Relaxed structures from a DFT study of the aqueous equilibrium [Cu(H2O)6]²⁺ + CHN4⁻ ⇌ [Cu(CHN4)(H2O)4]⁺ + 2 H2O; ligand, in any protonation state: tetrazolate

They can include metastable forms and fragments. Learned potentials proposed many of the starting structures.

A dissolved species (1 C, 1 Cu, 11 H, 4 N and 5 O atoms, charge +1, doublet), relaxed in B3LYP-D4 in a continuum of water:
22
pbc="F F F"
Cu -0.172 -0.639 0.214
C 0.462 3.181 -0.802
N -0.28 2.248 -0.202
N 0.402 1.128 -0.409
N 1.498 1.351 -1.094
N 1.563 2.647 -1.358
H 0.207 4.239 -0.835
O 1.485 -1.458 -0.746
O -0.803 -2.43 0.878
O 1.025 -0.536 2.21
O -1.479 -1.084 -1.664
O -1.793 0.309 1.123
H 2.09 -1.909 -0.134
H 1.984 -0.688 -1.092
H -0.149 -2.887 1.434
H -1.015 -3.05 0.159
H 0.491 -0.142 2.917
H 1.792 0.053 2.127
H -0.925 -1.258 -2.441
H -2.011 -0.311 -1.913
H -1.718 1.242 0.826
H -2.654 -0.006 0.803

A dissolved species (1 C, 1 Cu, 9 H, 4 N and 4 O atoms, charge +1, doublet), relaxed in B3LYP-D4 in a continuum of water:
19
pbc="F F F"
Cu -0.419 -0.398 -0.541
C 3.013 1.014 0.944
N 2.026 1.076 0.049
N 1.238 0.061 0.388
N 1.705 -0.589 1.428
N 2.833 -0.006 1.803
H 3.857 1.701 0.974
O -1.866 -1.095 -1.734
O -1.826 0.898 0.637
O 0.065 0.992 -1.943
O -0.514 -2.094 0.579
H -2.364 -0.41 -2.212
H -2.533 -1.649 -1.293
H -2.722 0.536 0.729
H -1.526 1.057 1.546
H 0.838 1.475 -1.578
H -0.626 1.659 -2.098
H 0.177 -2.009 1.27
H -1.356 -2.218 1.051

A dissolved species (1 C, 1 Cu, 7 H, 4 N and 3 O atoms, charge +1, doublet), relaxed in B3LYP-D4 in a continuum of water:
16
pbc="F F F"
Cu 0.283 0.247 -0.807
C -0.932 -0.568 2.894
N -0.767 0.298 1.895
N -0.21 -0.438 0.939
N -0.042 -1.685 1.321
N -0.491 -1.795 2.558
H -1.369 -0.314 3.859
O 0.795 -1.595 -1.373
O -0.256 2.065 -0.198
O 0.875 0.948 -2.554
H 0.753 -2.184 -0.59
H 0.552 1.835 -2.792
H -0.685 1.957 0.68
H -0.89 2.534 -0.769
H 1.69 -1.683 -1.745
H 0.694 0.377 -3.321

A dissolved species (1 C, 1 Cu, 11 H, 4 N and 5 O atoms, charge +1, doublet), relaxed in B3LYP-D4 in a continuum of water:
22
pbc="F F F"
Cu -0.064 -0.575 0.226
C 0.358 3.264 -0.826
N -0.318 2.3 -0.198
N 0.401 1.21 -0.438
N 1.456 1.479 -1.169
N 1.455 2.778 -1.431
H 0.057 4.31 -0.845
O 1.701 -1.281 -0.626
O -0.537 -2.435 0.836
O 1.122 -0.294 2.218
O -1.379 -1.109 -1.627
O -1.712 0.29 1.154
H 2.071 -0.521 -1.122
H 1.556 -1.981 -1.284
H -1.476 -2.655 0.709
H -0.36 -2.577 1.782
H 0.574 -0.363 3.015
H 1.817 -0.96 2.339
H -0.948 -1.735 -2.23
H -1.547 -0.323 -2.171
H -1.67 1.23 0.872
H -2.557 -0.05 0.816

A dissolved species (1 C, 1 Cu, 11 H, 4 N and 5 O atoms, charge +1, doublet), relaxed in B3LYP-D4 in a continuum of water:
22
pbc="F F F"
Cu -0.181 -0.631 0.215
C 0.457 3.191 -0.792
N -0.286 2.257 -0.195
N 0.393 1.136 -0.409
N 1.488 1.359 -1.096
N 1.555 2.657 -1.354
H 0.204 4.249 -0.82
O 1.481 -1.449 -0.743
O -0.811 -2.422 0.88
O 1.021 -0.532 2.207
O -1.497 -1.07 -1.657
O -1.803 0.319 1.122
H 2.088 -1.898 -0.131
H 1.977 -0.679 -1.092
H -0.16 -2.872 1.446
H -1.017 -3.049 0.166
H 0.489 -0.152 2.924
H 1.783 0.064 2.128
H -0.979 -1.494 -2.359
H -1.821 -0.247 -2.056
H -1.721 1.253 0.83
H -2.661 0.008 0.787

A dissolved species (1 C, 1 Cu, 11 H, 4 N and 5 O atoms, charge +1, doublet), relaxed in B3LYP-D4 in a continuum of water:
22
pbc="F F F"
Cu -0.165 -0.647 0.203
C 0.473 3.175 -0.802
N -0.27 2.241 -0.205
N 0.411 1.121 -0.417
N 1.507 1.344 -1.102
N 1.573 2.641 -1.362
H 0.219 4.233 -0.832
O 1.497 -1.466 -0.749
O -0.802 -2.436 0.864
O 1.028 -0.545 2.202
O -1.453 -1.097 -1.686
O -1.781 0.307 1.121
H 2.099 -1.914 -0.132
H 1.997 -0.698 -1.095
H -0.165 -2.877 1.452
H -0.977 -3.067 0.145
H 0.489 -0.155 2.909
H 1.792 0.049 2.123
H -0.933 -0.975 -2.496
H -2.187 -0.467 -1.771
H -1.703 1.239 0.823
H -2.647 -0.004 0.809

A dissolved species with 12 outer waters (1 C, 1 Cu, 35 H, 4 N and 17 O atoms, charge +1, doublet), relaxed in B3LYP-D4 in a continuum of water:
58
pbc="F F F"
Cu -0.167 0.989 -0.501
C -0.462 4.217 -2.882
N -0.861 3.023 -2.441
N 0.014 2.724 -1.484
N 0.9 3.681 -1.35
N 0.626 4.641 -2.22
H -0.957 4.773 -3.676
O 2.03 0.283 -1.26
O -0.511 -0.799 0.338
O 0.828 1.546 1.198
O -1.234 0.325 -2.149
O -2.286 1.865 0.307
H 2.306 -0.525 -0.763
H 2.61 1.001 -0.947
H 0.096 -0.945 1.105
H -0.315 -1.55 -0.303
H 0.233 2.06 1.817
H 1.647 2.066 1
H -0.6 -0.165 -2.741
H -1.442 1.167 -2.612
H -2.849 2.233 -0.39
H -2.757 1.069 0.655
O -3.527 -1.134 -1.421
H -3.649 -0.935 -0.477
H -2.744 -0.601 -1.681
O 1.441 -0.938 2.266
H 1.451 0.013 2.027
H 1.983 -1.397 1.581
O -1.08 2.672 2.663
H -1.408 1.919 3.208
H -1.64 2.623 1.857
O 0.787 -0.953 -3.331
H 1.075 -0.933 -4.256
H 1.442 -0.433 -2.81
O 2.516 -2.09 0.04
H 1.776 -2.582 -0.366
H 3.335 -2.616 -0.125
O -2.123 0.412 3.919
H -1.446 -0.278 4.148
H -2.686 0.501 4.703
O -3.038 -0.509 1.448
H -2.865 -0.219 2.373
H -2.153 -0.778 1.116
O -0.256 -1.521 4.329
H 0.238 -1.451 5.16
H 0.411 -1.369 3.619
O -2.465 -3.658 -1.688
H -2.914 -2.784 -1.554
H -2.789 -4.222 -0.969
O 0.086 -2.762 -1.325
H 0.309 -2.295 -2.157
H -0.797 -3.187 -1.478
O 2.999 2.684 0.102
H 2.391 3.26 -0.43
H 3.677 3.264 0.48
O 4.863 -3.464 -0.351
H 4.831 -4.382 -0.037
H 5.118 -3.536 -1.285

A dissolved species with 12 outer waters (1 C, 1 Cu, 33 H, 4 N and 16 O atoms, charge +1, doublet), relaxed in B3LYP-D4 in a continuum of water:
55
pbc="F F F"
Cu -0.094 -0.128 -0.76
C 3.565 1.374 0.022
N 2.435 1.306 -0.678
N 1.73 0.349 -0.074
N 2.393 -0.14 0.943
N 3.554 0.486 1.029
H 4.385 2.056 -0.192
O -1.66 -0.678 -1.867
O -1.29 0.876 0.88
O 0.151 1.392 -2.093
O -0.189 -1.961 0.098
H -2.269 0.101 -2.031
H -2.209 -1.333 -1.376
H -2.252 0.73 0.721
H -1.112 0.477 1.772
H 1.06 1.724 -1.905
H -0.469 2.169 -1.955
H 0.23 -2.061 0.999
H -1.138 -2.197 0.211
O -1.007 3.577 0.946
H -0.078 3.797 1.113
H -1.056 2.588 1.008
O -0.796 -0.171 3.334
H -1.586 -0.594 3.702
H -0.164 -0.91 3.154
O 2.508 -4.035 3.459
H 3.441 -3.763 3.257
H 2.377 -4.863 2.972
O 5.059 -3.197 2.944
H 5.127 -2.207 2.954
H 5.354 -3.46 2.059
O -3.162 1.2 -4.949
H -3.589 0.419 -5.332
H -2.195 0.988 -4.939
O -3.937 0.351 0.264
H -4.682 0.748 0.74
H -3.952 0.731 -0.643
O -3.333 1.369 -2.233
H -2.785 2.166 -2.048
H -3.413 1.329 -3.219
O -0.446 0.741 -4.768
H -0.192 0.908 -3.834
H -0.228 -0.191 -4.922
O 5.194 -0.471 3.062
H 6.093 -0.13 2.946
H 4.665 -0.072 2.321
O -1.533 3.387 -1.674
H -1.353 3.613 -0.721
H -1.428 4.204 -2.185
O -2.935 -2.188 0.022
H -3.565 -2.911 -0.119
H -3.464 -1.385 0.24
O 1.024 -1.988 2.461
H 1.682 -1.366 2.062
H 1.536 -2.757 2.822
